Relaxed structures: R-3m Sb2Te3(0001) on C2/c BiVO4(010)

5 cells of Sb2Te3(0001) on 3 of BiVO4(010), with [10-10] along [102]; the film is strained by +1.3% and −2.5% in the plane and +0.6% along its normal. The learned potential PET-MAD placed the film on the substrate, for up to three pairs of terminations. DFT then relaxed up to 6 Å on each side of the interface, with the rest of the substrate held and the rest of the film rigid, and the same atoms of each slab alone.

The strained slab of R-3m Sb2Te3(0001) alone (30 Sb and 45 Te atoms), relaxed in r2SCAN+rVV10:
75
Lattice="5.112 5.1177 0 -10.2192 5.1177 0 0 0 43.2" pbc="T T F"
Te 1.821 1.972 7.479
Te -5.333 4.022 7.481
Te -1.244 5.045 7.482
Te 2.845 6.071 7.48
Te -4.31 8.119 7.481
Sb -0.539 2.68 9.181
Sb 3.547 3.706 9.18
Sb -7.692 4.728 9.183
Sb -3.606 5.754 9.181
Sb 0.485 6.777 9.181
Te 0.163 0.323 11.167
Te -2.902 3.393 11.168
Te 1.185 4.418 11.167
Te -5.97 6.464 11.168
Te -1.879 7.485 11.168
Sb 1.904 2.066 13.147
Sb -5.25 4.113 13.147
Sb -1.161 5.137 13.147
Sb 2.928 6.16 13.147
Sb -4.226 8.207 13.147
Te -0.472 2.76 14.861
Te 3.617 3.783 14.861
Te -7.626 4.807 14.861
Te -3.537 5.83 14.861
Te 0.552 6.854 14.861
Te 0.165 0.319 17.906
Te -2.9 3.39 17.906
Te 1.189 4.413 17.906
Te -5.965 6.46 17.906
Te -1.877 7.484 17.906
Sb 1.883 2.037 19.616
Sb -5.271 4.084 19.616
Sb -1.182 5.107 19.616
Sb 2.906 6.131 19.616
Sb -4.248 8.178 19.616
Te -0.493 2.734 21.601
Te 3.595 3.758 21.601
Te -7.647 4.781 21.601
Te -3.558 5.805 21.601
Te 0.53 6.828 21.601
Sb 0.2 0.36 23.587
Sb -2.865 3.431 23.587
Sb 1.224 4.454 23.587
Sb -5.93 6.501 23.587
Sb -1.842 7.525 23.587
Te 1.913 2.077 25.301
Te -5.241 4.124 25.301
Te -1.152 5.148 25.301
Te 2.936 6.171 25.301
Te -4.218 8.219 25.301
Te -0.515 2.707 28.346
Te 3.573 3.731 28.346
Te -7.669 4.754 28.346
Te -3.581 5.778 28.346
Te 0.508 6.801 28.346
Sb 0.179 0.331 30.056
Sb -2.886 3.401 30.056
Sb 1.202 4.425 30.056
Sb -5.952 6.472 30.056
Sb -1.863 7.495 30.056
Te 1.913 2.074 32.033
Te -5.241 4.121 32.033
Te -1.152 5.145 32.033
Te 2.937 6.168 32.033
Te -4.217 8.216 32.033
Sb -0.442 2.787 34.018
Sb 3.646 3.81 34.018
Sb -7.596 4.834 34.018
Sb -3.508 5.857 34.018
Sb 0.581 6.881 34.018
Te 0.257 0.419 35.721
Te -2.808 3.49 35.721
Te 1.281 4.513 35.721
Te -5.873 6.56 35.721
Te -1.784 7.584 35.721

The interface (24 Bi, 96 O, 30 Sb, 45 Te and 24 V atoms), relaxed in r2SCAN+rVV10:
219
Lattice="5.112 5.1177 0 -10.2192 5.1177 0 0 0 67.2" pbc="T T F"
O -2.704 1.825 7.202
O -4.987 3.328 7.231
O 0.123 3.328 7.231
O -7.813 6.943 7.202
O -2.702 6.943 7.202
O -4.986 8.445 7.231
V -3.836 2.559 8.158
V 1.275 2.559 8.158
Bi -6.378 5.098 8.189
Bi -1.267 5.098 8.189
Bi 3.843 5.098 8.189
V -3.834 7.677 8.158
O 0.452 1.229 9.043
O -4.657 6.346 9.043
O 0.453 6.346 9.043
O -3 3.873 9.055
O 2.111 3.873 9.055
O -2.998 8.99 9.055
O -2.035 1.259 10
O -5.629 3.86 10.001
O -0.518 3.86 10.001
O -7.144 6.377 10
O -2.034 6.377 10
O -5.627 8.977 10.001
V -1.28 2.558 10.9
Bi -8.939 5.119 10.904
Bi -3.829 5.119 10.904
Bi 1.282 5.119 10.904
V -6.389 7.675 10.9
V -1.278 7.675 10.9
O -0.042 1.871 11.84
O -2.513 3.245 11.845
O 2.597 3.245 11.845
O -5.151 6.989 11.84
O -0.04 6.989 11.84
O -2.512 8.363 11.845
O -5.109 4.394 12.932
O 0.001 4.394 12.932
O -7.663 5.841 12.932
O -2.553 5.841 12.932
O 2.557 5.841 12.932
O -5.108 9.512 12.932
V -6.386 5.118 13.848
V -1.276 5.118 13.848
V 3.834 5.118 13.848
Bi -3.832 2.559 13.853
Bi 1.278 2.559 13.853
Bi -3.83 7.677 13.853
O -0.564 1.271 14.77
O -7.1 3.847 14.77
O -1.989 3.847 14.77
O 3.121 3.847 14.77
O -5.673 6.388 14.77
O -0.563 6.388 14.77
O -4.544 3.847 15.837
O 0.566 3.847 15.837
O -8.228 6.388 15.837
O -3.118 6.388 15.837
O 1.992 6.388 15.837
O -4.543 8.965 15.837
Bi -1.277 2.559 16.754
V -8.942 5.118 16.759
V -3.831 5.118 16.759
V 1.279 5.118 16.759
Bi -6.386 7.677 16.754
Bi -1.275 7.677 16.754
O 0.001 0.724 17.675
O -7.665 4.394 17.675
O -2.554 4.394 17.675
O 2.556 4.394 17.675
O -5.108 5.841 17.675
O 0.002 5.841 17.675
O -2.555 1.835 18.714
O -5.109 3.282 18.714
O 0.001 3.282 18.714
O -7.664 6.953 18.714
O -2.553 6.953 18.714
O -5.107 8.4 18.714
V -3.832 2.559 19.63
V 1.278 2.559 19.63
Bi -6.386 5.118 19.635
Bi -1.276 5.118 19.635
Bi 3.834 5.118 19.635
V -3.83 7.676 19.63
O 0.565 1.288 20.552
O -3.119 3.83 20.552
O 1.992 3.83 20.552
O -4.543 6.406 20.552
O 0.567 6.406 20.552
O -3.117 8.947 20.552
O -1.99 1.288 21.619
O -5.674 3.829 21.619
O -0.564 3.829 21.619
O -7.099 6.406 21.619
O -1.988 6.406 21.619
O -5.672 8.947 21.619
V -1.277 2.559 22.541
Bi -8.942 5.118 22.536
Bi -3.831 5.118 22.536
Bi 1.279 5.118 22.536
V -6.386 7.677 22.541
V -1.275 7.677 22.541
O 0 1.835 23.457
O -2.554 3.282 23.457
O 2.557 3.282 23.457
O -5.109 6.953 23.457
O 0.002 6.953 23.457
O -2.552 8.4 23.457
O -7.618 5.805 24.544
O -2.512 5.811 24.544
O -5.152 4.43 24.563
O -0.038 4.427 24.553
O 2.602 5.803 24.552
O -5.155 9.551 24.557
Bi -3.832 2.557 25.495
Bi 1.279 2.557 25.468
V -6.392 5.116 25.501
V -1.281 5.115 25.49
V 3.828 5.113 25.506
Bi -3.825 7.678 25.478
O -0.518 1.304 26.402
O -7.137 3.813 26.394
O -2.036 3.825 26.391
O 3.067 3.808 26.392
O -5.612 6.415 26.403
O -0.519 6.408 26.403
O -8.081 6.402 27.305
O -3.007 6.445 27.331
O 2.11 6.414 27.325
O -4.678 8.911 27.334
O -4.639 3.758 27.372
O 0.453 3.757 27.353
Bi -1.248 2.537 28.218
V -8.948 5.115 28.197
V -3.835 5.121 28.219
V 1.267 5.113 28.212
Bi -6.374 7.626 28.206
Bi -1.268 7.625 28.233
O 0.144 0.825 29.122
O -5.006 5.878 29.147
O 0.099 5.879 29.138
O -7.848 4.356 29.17
O -2.679 4.444 29.183
O 2.392 4.392 29.184
Te 0.052 3.75 31.747
Te -4.024 2.767 31.75
Te 4.174 4.804 31.82
Te -7.087 5.937 31.785
Te -2.971 6.908 31.75
Sb -2.301 4.508 33.408
Sb 0.776 1.441 33.457
Sb -6.385 3.474 33.474
Sb 1.797 5.533 33.477
Sb -5.381 7.597 33.511
Te -1.598 2.168 35.446
Te -0.565 6.267 35.436
Te 2.523 3.195 35.463
Te -4.624 5.226 35.49
Te -3.592 9.333 35.492
Sb -3.912 2.898 37.454
Sb 0.177 3.921 37.454
Sb 4.265 4.945 37.454
Sb -6.977 5.969 37.454
Sb -2.889 6.992 37.454
Te 0.866 1.544 39.168
Te -6.288 3.592 39.168
Te -2.199 4.615 39.168
Te 1.889 5.639 39.168
Te -5.265 7.686 39.168
Te -1.562 2.174 42.213
Te 2.526 3.198 42.213
Te -4.628 5.245 42.213
Te -0.539 6.269 42.213
Te -3.604 9.339 42.213
Sb -3.933 2.868 43.923
Sb 0.155 3.892 43.923
Sb 4.244 4.916 43.923
Sb -6.999 5.939 43.923
Sb -2.91 6.963 43.923
Te 0.844 1.519 45.908
Te -6.31 3.566 45.908
Te -2.221 4.589 45.908
Te 1.868 5.613 45.908
Te -5.286 7.66 45.908
Sb -1.527 2.216 47.894
Sb 2.561 3.239 47.894
Sb -4.593 5.286 47.894
Sb -0.504 6.31 47.894
Sb -3.569 9.38 47.894
Te -3.904 2.909 49.608
Te 0.185 3.933 49.608
Te 4.274 4.956 49.608
Te -6.969 5.98 49.608
Te -2.88 7.003 49.608
Te 0.822 1.492 52.653
Te -6.332 3.539 52.653
Te -2.243 4.563 52.653
Te 1.846 5.586 52.653
Te -5.308 7.633 52.653
Sb -1.549 2.186 54.363
Sb 2.54 3.21 54.363
Sb -4.614 5.257 54.363
Sb -0.526 6.28 54.363
Sb -3.591 9.351 54.363
Te -3.903 2.906 56.34
Te 0.186 3.93 56.34
Te 4.274 4.953 56.34
Te -6.968 5.977 56.34
Te -2.88 7 56.34
Sb 0.895 1.572 58.324
Sb -6.259 3.619 58.324
Sb -2.17 4.642 58.324
Sb 1.918 5.666 58.324
Sb -5.236 7.713 58.324
Te -1.47 2.275 60.028
Te 2.618 3.298 60.028
Te -8.624 4.322 60.028
Te -4.536 5.345 60.028
Te -0.447 6.369 60.028
